Relaxed structures from a DFT study of a vacancy of In in InP (F-43m)

They can include metastable forms and reference structures, such as a clean host or a free molecule. Learned potentials proposed many of the starting structures, and made any amorphous part.

A periodic cell (In127P128, charge -2, net moment 1 μB), relaxed in HSE06:
255
Lattice="-11.8044 11.8044 11.8044 11.8044 -11.8044 11.8044 11.8044 11.8044 -11.8044" pbc="T T T"
In 8.858 11.741 -8.858
P 10.355 10.298 -7.389
P 7.388 13.268 -7.389
In 8.867 8.854 -5.915
In 5.905 11.803 -5.906
P 13.278 4.427 -4.429
P 4.427 7.376 -4.427
P 10.33 7.374 -4.426
P 7.382 10.325 -4.431
P 4.428 13.282 -4.429
In 11.804 2.951 -2.953
In 2.954 5.883 -2.955
In 8.852 5.9 -2.953
In 14.759 5.9 -2.954
In 5.904 8.851 -2.955
In 11.808 8.856 -2.96
In 2.951 11.806 -2.951
In 8.853 11.805 -2.955
In 5.897 14.765 -2.949
In 2.925 17.745 -2.926
P 7.366 1.473 -1.474
P 13.281 1.474 -1.476
P 4.42 4.417 -1.468
P 10.327 4.424 -1.474
P 16.235 4.422 -1.479
P 1.476 7.367 -1.476
P 7.377 7.376 -1.474
P 13.28 7.377 -1.477
P 4.427 10.328 -1.476
P 10.33 10.329 -1.477
P 1.475 13.284 -1.476
P 7.376 13.283 -1.477
P 4.42 16.242 -1.479
P 1.465 19.225 -1.465
P 1.292 1.326 -1.292
In 2.884 2.857 -0.1
In 5.864 0 -0.001
In 11.802 0.001 0
In 17.731 0.002 0.002
In 8.842 2.946 -0.004
In 14.759 2.951 0.001
In -0.002 5.877 0.002
In 5.894 5.889 -0.006
In 11.803 5.903 0
In 2.948 8.845 -0.004
In 8.853 8.852 0
In -0.001 11.807 0
In 5.902 11.805 0.001
In 2.949 14.768 0.002
In 0 17.745 -0.001
P 1.291 -1.292 1.326
P 1.506 4.415 1.448
P 7.366 -1.474 1.472
P 13.281 -1.476 1.474
P 4.395 1.471 1.471
P 10.326 1.477 1.477
P 16.234 1.473 1.473
P 7.373 4.422 1.478
P 13.281 4.428 1.478
P -1.473 7.374 1.473
P 4.43 7.378 1.474
P 10.329 7.378 1.479
P 1.475 10.327 1.474
P 7.38 10.331 1.477
P -1.477 13.282 1.477
P 4.426 13.283 1.475
P 1.474 16.242 1.472
P -1.471 19.214 1.471
P -1.551 1.55 1.55
In 2.884 -0.1 2.857
In 8.842 -0.003 2.946
In 0.063 2.946 2.946
In 5.875 2.929 2.929
In 17.716 2.946 2.946
In -2.946 5.893 2.946
In 2.95 5.889 2.937
In 0.003 14.767 2.946
In -2.929 17.734 2.929
In 2.955 17.724 2.949
In 0.1 20.724 2.857
In 11.804 -2.952 2.95
In 14.759 0.001 2.951
In 11.8 2.955 2.955
In 8.848 5.897 2.951
In 14.753 5.907 2.96
In -0.001 8.85 2.951
In 5.904 8.851 2.952
In 11.802 8.856 2.963
In -2.955 11.808 2.955
In 2.952 11.804 2.95
In 8.858 11.801 2.962
In 5.907 14.756 2.956
P 13.278 -4.428 4.427
P 4.42 -1.468 4.417
P 10.327 -1.474 4.424
P 16.235 -1.479 4.422
P 1.506 1.449 4.415
P 7.373 1.478 4.422
P 13.281 1.478 4.428
P -1.463 4.416 4.415
P 4.428 4.423 4.423
P 10.333 4.435 4.434
P 16.237 4.425 4.424
P -4.425 7.371 4.424
P 1.479 7.374 4.422
P 7.38 7.378 4.428
P 13.283 7.384 4.438
P -1.478 10.327 4.428
P 4.428 10.331 4.427
P 10.331 10.33 4.437
P -4.435 13.276 4.434
P 1.473 13.281 4.424
P 7.382 13.283 4.431
P -1.479 16.236 4.422
P 4.426 16.232 4.424
P -4.424 19.181 4.423
P 1.468 19.188 4.417
In 2.955 -2.955 5.882
In 8.852 -2.953 5.9
In 14.759 -2.953 5.9
In -0.002 0.002 5.877
In 5.894 -0.006 5.889
In 11.803 0.001 5.902
In -2.946 2.946 5.892
In 2.95 2.937 5.889
In 8.848 2.952 5.897
In 14.753 2.961 5.907
In -5.911 5.91 5.91
In 0.001 5.899 5.899
In 5.901 5.898 5.898
In 11.796 5.924 5.924
In 2.953 8.85 5.899
In 8.855 8.85 5.919
In -2.961 8.856 5.907
In -5.924 11.812 5.924
In -0.001 11.806 5.902
In 5.915 11.799 5.91
In -2.952 14.76 5.897
In 2.953 14.757 5.9
In -5.898 17.708 5.898
In 0.006 17.714 5.889
P 4.427 -4.427 7.376
P 10.33 -4.426 7.374
P 1.476 -1.476 7.367
P 7.377 -1.473 7.376
P 13.28 -1.477 7.377
P -1.473 1.473 7.374
P 4.43 1.474 7.378
P 10.329 1.479 7.377
P -4.425 4.425 7.371
P 1.479 4.422 7.373
P 7.38 4.428 7.378
P 13.283 4.438 7.384
P -7.384 7.384 7.383
P -1.478 7.376 7.376
P 4.428 7.377 7.377
P 10.343 7.405 7.404
P -4.438 10.326 7.384
P 1.477 10.328 7.377
P 7.387 10.336 7.384
P -7.405 13.266 7.404
P -1.479 13.279 7.377
P 4.426 13.279 7.374
P -4.428 16.229 7.378
In 2.948 -0.004 8.845
In -0.001 2.952 8.849
In 2.953 5.9 8.849
In 8.855 5.919 8.849
In 5.922 8.85 8.849
In -5.92 14.754 8.849
In 8.867 -5.915 8.854
In 5.904 -2.955 8.851
In 11.808 -2.959 8.855
In 8.854 0 8.852
In 5.904 2.952 8.851
In 11.802 2.963 8.855
In -2.961 5.907 8.855
In -5.941 8.879 8.879
In -0.002 8.854 8.853
In 8.947 11.704 8.92
In -2.963 11.807 8.855
In 2.959 11.801 8.855
In 5.915 14.741 8.854
In 11.72 8.96 8.959
In -8.96 11.889 8.959
P 10.356 -7.389 10.298
P 7.382 -4.431 10.325
P 4.427 -1.476 10.327
P 10.33 -1.477 10.329
P 1.475 1.474 10.327
P 7.38 1.477 10.331
P -1.478 4.428 10.327
P 4.428 4.427 10.331
P 10.331 4.438 10.33
P -4.438 7.384 10.325
P 1.477 7.377 10.328
P 7.387 7.384 10.336
P -7.421 10.339 10.339
P -1.48 10.329 10.328
P 4.437 10.329 10.328
P 7.389 13.253 10.297
P 10.478 10.513 10.512
In 8.858 -8.858 11.741
In 8.947 8.92 11.704
In 5.905 -5.906 11.803
In 2.951 -2.951 11.806
In 8.853 -2.955 11.805
In -0.001 0.001 11.806
In 5.902 0.001 11.805
In -2.955 2.955 11.808
In 2.952 2.951 11.804
In 8.858 2.962 11.801
In -5.924 5.924 11.812
In -0.001 5.903 11.805
In 5.915 5.91 11.798
In -2.963 8.856 11.807
In 2.959 8.856 11.8
In -8.96 8.96 11.888
P 7.389 -7.389 13.267
P 4.428 -4.428 13.282
P 1.475 -1.476 13.283
P 7.376 -1.477 13.282
P -1.477 1.477 13.282
P 4.426 1.475 13.283
P -4.435 4.435 13.276
P 1.473 4.424 13.281
P 7.382 4.431 13.282
P -7.405 7.405 13.265
P -1.479 7.378 13.279
P 4.426 7.374 13.278
P 7.389 10.298 13.253
In 5.915 8.854 14.741
In 5.897 -2.949 14.765
In 2.949 0.002 14.767
In 0.003 2.946 14.766
In 5.907 2.956 14.756
In -2.952 5.897 14.76
In 2.953 5.901 14.756
In -5.92 8.85 14.753
P 4.42 -1.479 16.242
P 1.474 1.473 16.242
P -1.479 4.422 16.235
P 4.426 4.424 16.232
P -4.428 7.378 16.228
In 2.925 -2.925 17.745
In 0 0 17.744
In -2.929 2.929 17.733
In 2.955 2.949 17.723
In -5.898 5.898 17.708
In 0.006 5.889 17.714
P 1.465 -1.465 19.225
P -1.471 1.471 19.213
P -4.424 4.423 19.181
P 1.468 4.417 19.188
In 0.1 2.857 20.724

A periodic cell (In127P128, charge -3), relaxed in HSE06:
255
Lattice="-11.8044 11.8044 11.8044 11.8044 -11.8044 11.8044 11.8044 11.8044 -11.8044" pbc="T T T"
In 11.892 8.947 -8.947
In 8.946 11.893 -8.947
P 7.383 7.383 -7.383
P 13.267 7.392 -7.393
P 10.334 10.334 -7.416
P 7.392 13.267 -7.393
In 5.91 5.91 -5.91
In 11.812 5.917 -5.917
In 8.877 8.877 -5.937
In 5.916 11.812 -5.917
P 7.375 4.426 -4.427
P 13.278 4.429 -4.429
P 4.426 7.375 -4.427
P 10.326 7.382 -4.435
P 7.382 10.326 -4.435
P 4.429 13.278 -4.429
In 5.881 2.953 -2.953
In 11.806 2.952 -2.952
In 2.953 5.881 -2.953
In 8.853 5.907 -2.959
In 14.763 5.897 -2.951
In 5.907 8.854 -2.959
In 11.808 8.856 -2.964
In 2.951 11.806 -2.952
In 8.856 11.808 -2.964
In 5.897 14.763 -2.951
In 17.741 2.926 -2.927
In 2.926 17.741 -2.927
P 7.364 1.473 -1.474
P 13.283 1.475 -1.475
P 19.22 1.47 -1.47
P 4.412 4.412 -1.463
P 10.326 4.426 -1.476
P 16.239 4.422 -1.478
P 1.473 7.364 -1.474
P 7.375 7.375 -1.474
P 13.28 7.378 -1.478
P 4.426 10.326 -1.476
P 10.329 10.329 -1.479
P 1.475 13.283 -1.475
P 7.377 13.28 -1.478
P 4.421 16.239 -1.478
P 1.47 19.22 -1.47
P 1.305 1.305 -1.305
In 2.857 2.857 -0.088
In 5.856 0 0
In 11.804 0 0
In 17.752 0 0
In 8.84 2.948 -0.004
In 14.768 2.948 0.004
In 0 5.856 0
In 5.887 5.888 -0.008
In 11.804 5.902 0
In 2.948 8.84 -0.004
In 8.852 8.852 -0.002
In 0 11.804 0
In 5.902 11.804 0
In 2.948 14.768 0.004
In 0 17.752 0
P 1.305 -1.305 1.305
P -1.305 1.305 1.305
P 7.364 -1.474 1.473
P 13.283 -1.475 1.475
P 19.22 -1.47 1.47
P 4.388 1.47 1.47
P 10.325 1.475 1.475
P 16.244 1.473 1.473
P 1.47 4.388 1.47
P 7.369 4.421 1.478
P 13.282 4.426 1.476
P -1.474 7.364 1.473
P 4.421 7.37 1.478
P 10.328 7.377 1.478
P 1.475 10.325 1.475
P 7.377 10.328 1.478
P -1.475 13.283 1.475
P 4.426 13.282 1.476
P 1.473 16.244 1.473
P -1.47 19.22 1.47
In 17.741 -2.927 2.926
In 2.857 -0.089 2.858
In 8.84 -0.004 2.948
In 14.768 0.004 2.948
In -0.089 2.857 2.858
In 5.867 2.926 2.926
In 2.926 5.867 2.926
In -0.004 8.84 2.948
In 0.004 14.768 2.948
In -2.927 17.741 2.926
In 5.881 -2.953 2.953
In 11.806 -2.952 2.952
In 11.802 2.952 2.952
In 17.727 2.953 2.953
In -2.953 5.881 2.953
In 8.845 5.897 2.95
In 14.755 5.907 2.959
In 5.897 8.845 2.951
In 11.8 8.856 2.964
In -2.952 11.806 2.952
In 2.951 11.802 2.952
In 8.856 11.8 2.964
In 5.907 14.755 2.959
In 2.952 17.727 2.953
P 7.375 -4.427 4.426
P 13.278 -4.429 4.429
P 4.412 -1.463 4.412
P 10.326 -1.476 4.426
P 16.239 -1.478 4.421
P 1.47 1.47 4.388
P 7.37 1.478 4.421
P 13.282 1.476 4.426
P -1.463 4.412 4.412
P 4.421 4.421 4.421
P 10.33 4.429 4.429
P 16.233 4.426 4.426
P -4.427 7.375 4.426
P 1.478 7.37 4.421
P 7.377 7.378 4.428
P 13.282 7.382 4.434
P -1.476 10.326 4.426
P 4.429 10.33 4.429
P 10.331 10.331 4.44
P -4.429 13.278 4.429
P 1.476 13.282 4.426
P 7.382 13.282 4.434
P -1.478 16.239 4.421
P 4.426 16.233 4.426
In 5.91 -5.91 5.91
In 11.812 -5.917 5.916
In 2.953 -2.953 5.881
In 8.853 -2.959 5.907
In 14.763 -2.951 5.897
In 0 0 5.856
In 5.888 -0.008 5.888
In 11.804 0 5.902
In 2.926 2.926 5.867
In -2.953 2.953 5.881
In 8.845 2.95 5.897
In 14.755 2.959 5.907
In -5.91 5.91 5.91
In -0.008 5.888 5.888
In 5.894 5.894 5.894
In 11.796 5.917 5.916
In 2.95 8.845 5.897
In -2.959 8.854 5.907
In 8.851 8.851 5.923
In -5.917 11.812 5.916
In 0 11.804 5.902
In 5.916 11.796 5.916
In -2.951 14.763 5.897
In 2.959 14.755 5.907
P 7.383 -7.383 7.383
P 13.267 -7.393 7.392
P 4.426 -4.427 7.375
P 10.326 -4.435 7.383
P 1.473 -1.474 7.364
P 7.375 -1.474 7.375
P 13.28 -1.478 7.377
P -1.474 1.473 7.364
P 4.421 1.478 7.37
P 10.328 1.478 7.377
P -4.427 4.426 7.375
P 1.478 4.421 7.37
P 7.377 4.428 7.377
P 13.282 4.434 7.382
P -7.383 7.383 7.383
P -1.474 7.375 7.375
P 4.428 7.377 7.377
P 10.341 7.392 7.392
P -4.435 10.326 7.382
P 1.478 10.328 7.377
P 7.392 10.341 7.392
P -7.393 13.267 7.392
P -1.479 13.28 7.378
P 4.434 13.282 7.382
In 2.948 -0.004 8.84
In -0.004 2.948 8.84
In 5.897 2.951 8.845
In 2.95 5.897 8.845
In 11.892 -8.947 8.947
In 8.877 -5.937 8.878
In 5.907 -2.959 8.853
In 11.808 -2.964 8.856
In 8.852 -0.002 8.852
In 11.8 2.964 8.856
In -2.959 5.907 8.854
In 8.851 5.923 8.851
In -5.937 8.878 8.877
In -0.002 8.853 8.853
In 5.923 8.851 8.851
In 11.716 8.947 8.947
In 8.947 11.716 8.947
In -2.964 11.808 8.856
In 2.964 11.8 8.856
In -8.947 11.892 8.947
P 10.334 -7.416 10.334
P 7.382 -4.435 10.326
P 4.426 -1.476 10.326
P 10.329 -1.479 10.329
P 1.475 1.475 10.325
P 7.377 1.478 10.328
P -1.476 4.426 10.326
P 4.429 4.429 10.33
P 10.331 4.44 10.331
P -4.435 7.382 10.326
P 1.478 7.378 10.328
P 7.392 7.392 10.341
P -7.416 10.334 10.334
P -1.479 10.329 10.329
P 4.44 10.331 10.331
P 10.499 10.499 10.499
In 8.947 8.947 11.716
In 5.916 -5.917 11.812
In 2.951 -2.952 11.806
In 8.856 -2.964 11.808
In 0 0 11.804
In 5.902 0 11.804
In -2.952 2.952 11.806
In 2.951 2.951 11.802
In 8.856 2.964 11.8
In -5.917 5.916 11.812
In 0 5.902 11.804
In 5.916 5.916 11.796
In -2.964 8.856 11.808
In 2.964 8.856 11.8
In 8.946 -8.947 11.892
In -8.947 8.947 11.893
P 7.392 -7.393 13.267
P 4.429 -4.429 13.278
P 1.475 -1.475 13.283
P 7.377 -1.478 13.28
P -1.475 1.475 13.283
P 4.426 1.476 13.282
P -4.429 4.429 13.278
P 1.476 4.426 13.282
P 7.382 4.434 13.282
P -7.393 7.392 13.267
P -1.479 7.378 13.28
P 4.434 7.383 13.282
In 5.897 -2.951 14.763
In 2.948 0.004 14.768
In 0.004 2.948 14.768
In 5.907 2.959 14.755
In -2.951 5.897 14.763
In 2.959 5.907 14.755
P 4.421 -1.478 16.239
P 1.473 1.473 16.244
P -1.478 4.421 16.239
P 4.426 4.426 16.233
In 2.926 -2.927 17.741
In -2.927 2.926 17.741
In 2.952 2.953 17.727
In 0 0 17.752
P 1.47 -1.47 19.22
P -1.47 1.47 19.22

A periodic cell (In127P128, charge -2, net moment 1 μB), relaxed in DD-r2SCAN (10.3% exact exchange):
255
Lattice="-11.784 11.784 11.784 11.784 -11.784 11.784 11.784 11.784 -11.784" pbc="T T T"
In 8.85 11.722 -8.85
P 10.337 10.28 -7.376
P 7.38 13.243 -7.38
In 8.852 8.839 -5.905
In 5.898 11.783 -5.898
P 13.255 4.419 -4.421
P 4.419 7.363 -4.419
P 10.312 7.361 -4.418
P 7.369 10.308 -4.423
P 4.422 13.258 -4.422
In 11.787 8.84 -2.954
In 11.784 2.945 -2.947
In 2.949 5.872 -2.949
In 8.836 5.89 -2.948
In 14.733 5.89 -2.948
In 5.894 8.836 -2.95
In 2.946 11.786 -2.947
In 8.837 11.785 -2.95
In 5.887 14.74 -2.944
In 2.919 17.716 -2.92
P 7.354 1.47 -1.471
P 13.258 1.472 -1.473
P 4.412 4.409 -1.465
P 10.309 4.416 -1.471
P 16.207 4.414 -1.476
P 1.473 7.354 -1.473
P 7.364 7.363 -1.471
P 13.257 7.364 -1.474
P 4.419 10.31 -1.474
P 10.312 10.311 -1.474
P 1.473 13.26 -1.474
P 7.363 13.26 -1.475
P 4.412 16.215 -1.477
P 1.462 19.193 -1.462
P 1.285 1.325 -1.285
In 2.878 2.852 -0.099
In 5.853 0 0
In 11.781 0 0.001
In 17.701 0.002 0.002
In 8.826 2.941 -0.003
In 14.733 2.946 0.001
In -0.002 5.867 0.002
In 5.884 5.879 -0.005
In 11.782 5.892 0.001
In 2.943 8.83 -0.004
In 8.838 8.837 0
In -0.001 11.786 0.001
In 5.891 11.785 0.001
In 2.943 14.742 0.002
In -0.001 17.714 0
P 1.285 -1.285 1.325
P 1.504 4.407 1.447
P 7.354 -1.472 1.47
P 13.258 -1.473 1.472
P -1.529 1.529 1.529
P 4.387 1.469 1.469
P 10.309 1.474 1.475
P 16.206 1.47 1.47
P 7.36 4.414 1.476
P 13.258 4.421 1.476
P -1.47 7.361 1.47
P 4.423 7.366 1.472
P 10.311 7.365 1.477
P 1.473 10.31 1.472
P 7.367 10.313 1.474
P -1.475 13.259 1.475
P 4.419 13.261 1.472
P 1.471 16.214 1.47
P -1.469 19.181 1.469
In 11.784 -2.947 2.946
In 2.878 -0.099 2.852
In 8.826 -0.003 2.941
In 14.733 0.001 2.946
In 0.061 2.934 2.934
In 5.864 2.924 2.924
In 17.687 2.94 2.94
In -2.94 5.881 2.94
In 2.945 5.879 2.932
In 8.833 5.887 2.947
In -0.002 8.834 2.946
In 5.894 8.836 2.948
In 2.947 11.784 2.946
In 0.003 14.741 2.941
In -2.924 17.703 2.924
In 2.949 17.693 2.944
In 0.099 20.69 2.852
In 11.78 2.95 2.95
In 14.728 5.897 2.956
In 11.782 8.84 2.958
In -2.951 11.788 2.95
In 8.843 11.781 2.957
In 5.897 14.731 2.951
P 7.363 -4.419 4.416
P 13.255 -4.421 4.419
P 4.412 -1.465 4.409
P 10.309 -1.471 4.417
P 16.207 -1.476 4.415
P 1.504 1.446 4.408
P 7.36 1.476 4.414
P 13.258 1.476 4.421
P -1.46 4.404 4.404
P 4.42 4.416 4.416
P 10.315 4.428 4.428
P 16.21 4.416 4.417
P -4.417 7.357 4.417
P 1.476 7.361 4.415
P 7.367 7.365 4.421
P 13.26 7.372 4.431
P -1.476 10.309 4.421
P 4.421 10.313 4.419
P 10.314 10.312 4.43
P -4.428 13.252 4.428
P 1.471 13.258 4.417
P 7.37 13.26 4.424
P -1.476 16.207 4.414
P 4.418 16.205 4.416
P -4.416 19.148 4.416
P 1.465 19.155 4.409
In 2.949 -2.949 5.872
In 8.836 -2.948 5.89
In 14.733 -2.948 5.89
In -0.002 0.002 5.867
In 5.884 -0.006 5.879
In 11.782 0.001 5.893
In -2.94 2.94 5.881
In 2.945 2.932 5.879
In 8.833 2.947 5.887
In 14.728 2.956 5.897
In -5.901 5.9 5.9
In 0.001 5.886 5.886
In 5.89 5.888 5.888
In 11.776 5.915 5.915
In -2.956 8.84 5.897
In 2.948 8.834 5.89
In 8.84 8.834 5.91
In -5.916 11.792 5.915
In -0.001 11.785 5.893
In 5.905 11.778 5.9
In -2.947 14.735 5.887
In 2.948 14.731 5.89
In -5.888 17.677 5.888
In 0.005 17.684 5.879
P 4.419 -4.419 7.363
P 10.312 -4.418 7.361
P 1.473 -1.473 7.354
P 7.364 -1.471 7.363
P 13.257 -1.474 7.365
P -1.47 1.47 7.362
P 4.423 1.472 7.366
P 10.311 1.477 7.365
P -4.417 4.417 7.358
P 1.476 4.414 7.361
P 7.367 4.421 7.365
P 13.26 4.431 7.372
P -7.371 7.371 7.371
P -1.475 7.361 7.362
P 4.42 7.365 7.365
P 10.326 7.394 7.394
P -4.431 10.307 7.372
P 1.474 10.31 7.365
P 7.374 10.319 7.372
P -7.394 13.242 7.394
P -1.477 13.256 7.365
P 4.418 13.256 7.361
P -4.421 16.2 7.365
In 8.852 -5.905 8.839
In 11.787 -2.954 8.841
In 5.894 -2.95 8.836
In 2.943 -0.004 8.83
In 8.838 0 8.837
In -0.002 2.946 8.834
In 5.894 2.947 8.836
In 11.782 2.958 8.84
In -2.956 5.897 8.84
In 2.948 5.89 8.835
In 8.84 5.909 8.835
In -0.002 8.837 8.837
In 5.912 8.835 8.835
In -2.959 11.786 8.84
In 2.954 11.78 8.841
In -5.91 14.728 8.835
In 5.905 14.716 8.839
In -5.932 8.864 8.864
In 11.699 8.948 8.948
In 8.931 11.685 8.906
In -8.948 11.869 8.948
P 10.337 -7.377 10.28
P 7.369 -4.423 10.308
P 4.419 -1.474 10.31
P 10.312 -1.474 10.311
P 1.473 1.472 10.31
P 7.367 1.474 10.313
P -1.476 4.421 10.31
P 4.42 4.419 10.313
P 10.314 4.43 10.313
P -4.431 7.372 10.307
P 1.474 7.364 10.31
P 7.374 7.371 10.319
P -7.41 10.322 10.322
P -1.477 10.31 10.31
P 4.429 10.311 10.311
P 7.376 13.231 10.28
P 10.458 10.498 10.499
In 8.85 -8.85 11.723
In 8.931 8.906 11.685
In 5.898 -5.898 11.783
In 2.946 -2.947 11.786
In 8.837 -2.95 11.785
In -0.001 0 11.787
In 5.891 0.001 11.785
In 2.947 2.945 11.784
In -2.951 2.95 11.788
In 8.843 2.957 11.781
In -5.916 5.915 11.792
In -0.001 5.892 11.785
In 5.905 5.9 11.779
In -2.958 8.84 11.786
In 2.954 8.84 11.78
In -8.948 8.948 11.869
P 7.38 -7.38 13.243
P -7.394 7.394 13.242
P 7.376 10.28 13.231
P 4.422 -4.423 13.258
P 1.473 -1.474 13.261
P 7.363 -1.475 13.26
P -1.475 1.474 13.259
P 4.419 1.472 13.261
P -4.428 4.428 13.253
P 1.471 4.416 13.258
P 7.37 4.423 13.26
P -1.477 7.365 13.256
P 4.418 7.361 13.256
In 5.887 -2.944 14.74
In 2.943 0.002 14.742
In 0.003 2.941 14.741
In 5.897 2.951 14.731
In -2.947 5.887 14.735
In 2.948 5.89 14.732
In -5.91 8.834 14.728
In 5.905 8.839 14.716
P 4.412 -1.477 16.215
P 1.471 1.47 16.214
P -1.476 4.414 16.208
P 4.418 4.416 16.205
In 2.919 -2.92 17.716
In -0.001 0 17.715
In -2.924 2.924 17.703
In 2.949 2.944 17.694
In -5.888 5.888 17.677
In 0.005 5.879 17.684
P -4.416 4.416 19.148
P 1.462 -1.462 19.194
P -1.469 1.469 19.181
P 1.465 4.409 19.156
In 0.098 2.852 20.69
